Relaxed surfaces of AsTe2IBe4 (I-4)

Miller indices refer to the conventional cell with roughly a = 5.6 Å, c = 11.3 Å. A slab's termination, or an adsorbate's site, needn't be the most stable one. Unless it was free, the lattice is the bulk crystal's, which may come from another functional.

A (110) slab (6 As, 24 Be, 6 I and 12 Te atoms), relaxed in r2SCAN+rVV10:
48
Lattice="7.859 0 0 0 11.1546 0 0 0 26.0685" pbc="T T F"
I 5.936 8.253 6.956
Te 2.065 8.138 7.12
Be 2.061 5.818 7.766
Be 0.07 9.236 7.753
Be 5.716 6.829 8.93
Te 3.934 11.043 8.944
As 3.834 5.594 9.039
As 0.038 11.042 9.048
Te 0.043 5.534 9.073
Be 2.19 7.132 9.341
Be 6 0.844 9.459
Be 1.891 0.941 9.477
Be 3.755 4.348 10.829
Te 1.95 2.753 11.014
I 5.903 2.772 11.018
Te 5.88 8.321 10.987
Be 7.71 9.899 10.971
Be 0.143 4.368 11.178
I 1.969 8.467 11.245
Be 4.114 9.998 11.171
Be 2.119 1.2 12.889
Be 6.043 6.807 12.852
Te 3.943 5.558 12.986
As 7.841 5.566 13.026
As 3.948 11.144 13.043
Te 7.846 11.135 13.082
Be 5.746 1.23 13.216
Be 1.811 6.777 13.179
I 1.961 2.89 14.824
Be 7.674 4.421 14.898
Be 3.787 9.946 14.89
Te 5.909 2.744 15.081
Be 4.079 4.321 15.098
Te 1.98 8.331 15.054
I 5.886 8.35 15.051
Be 0.174 9.925 15.239
Be 5.788 6.421 16.61
Be 2.039 6.518 16.592
Be 1.739 1.555 16.728
As 0.096 0.017 17.029
As 3.891 5.465 17.02
Te 3.886 11.112 16.996
Be 6.073 1.252 17.138
Te 7.854 5.465 17.124
Be 1.869 0.241 18.303
Be 3.86 3.658 18.316
Te 1.864 2.561 18.949
I 5.853 2.676 19.112

A (110) slab (10 As, 40 Be, 10 I and 20 Te atoms), relaxed in r2SCAN+rVV10 with the first 28 atoms held:
80
Lattice="7.859 0 0 0 11.1546 0 0 0 33.9276" pbc="T T F"
Be 5.747 1.233 13.138
Be 1.818 6.81 13.138
Be 7.755 4.344 14.852
Be 3.826 9.922 14.852
I 1.965 2.789 14.999
Te 5.894 2.789 14.999
Te 1.965 8.366 14.999
I 5.894 8.366 14.999
Be 4.033 4.344 15.146
Be 0.104 9.922 15.146
Be 6.041 1.233 16.86
Be 2.112 6.81 16.86
As 0 0 16.964
Te 3.93 0 16.964
Te 0 5.577 16.964
As 3.93 5.577 16.964
Be 1.818 1.233 17.067
Be 5.747 6.81 17.067
Be 3.826 4.344 18.782
Be 7.755 9.922 18.782
Te 1.965 2.789 18.929
I 5.894 2.789 18.929
I 1.965 8.366 18.929
Te 5.894 8.366 18.929
Be 0.104 4.344 19.075
Be 4.033 9.922 19.075
Be 2.112 1.233 20.79
Be 6.041 6.81 20.79
I 5.937 8.263 6.958
Te 2.067 8.138 7.101
Be 0.077 9.245 7.74
Be 2.064 5.817 7.758
Be 5.715 6.835 8.929
Te 3.93 11.053 8.942
As 3.833 5.6 9.037
As 0.044 11.056 9.031
Te 0.046 5.539 9.064
Be 2.191 7.14 9.322
Be 6.001 0.848 9.442
Be 1.892 0.957 9.497
Be 3.745 4.372 10.841
Be 7.706 9.905 10.948
I 5.903 2.785 10.99
Te 5.881 8.316 10.991
Te 1.954 2.767 11.05
Be 0.155 4.384 11.175
I 1.969 8.478 11.219
Be 4.116 10.002 11.164
Be 2.125 1.24 12.939
Be 6.038 6.798 12.877
As 3.943 0.004 13.032
Te 7.85 0.012 13.04
As 0 5.57 13.026
Te 3.926 5.557 13.005
Te 3.938 5.589 20.887
As 7.845 5.581 20.895
Te 0.003 11.134 20.923
As 3.929 11.147 20.902
Be 1.805 6.817 20.988
Be 5.75 1.22 21.05
I 1.961 2.901 22.709
Be 7.672 4.425 22.763
Be 3.775 9.961 22.753
Te 5.908 2.739 22.936
Te 1.975 8.344 22.878
I 5.885 8.362 22.938
Be 4.083 4.328 22.98
Be 0.184 9.949 23.087
Be 2.038 6.534 24.431
Be 5.787 6.425 24.486
Be 1.738 1.563 24.606
As 0.096 0.022 24.89
As 3.886 5.479 24.896
Te 3.883 11.116 24.864
Be 6.073 1.257 24.998
Te 0 5.476 24.986
Be 1.866 0.24 26.169
Be 3.852 3.668 26.187
Te 1.862 2.561 26.826
I 5.852 2.686 26.97
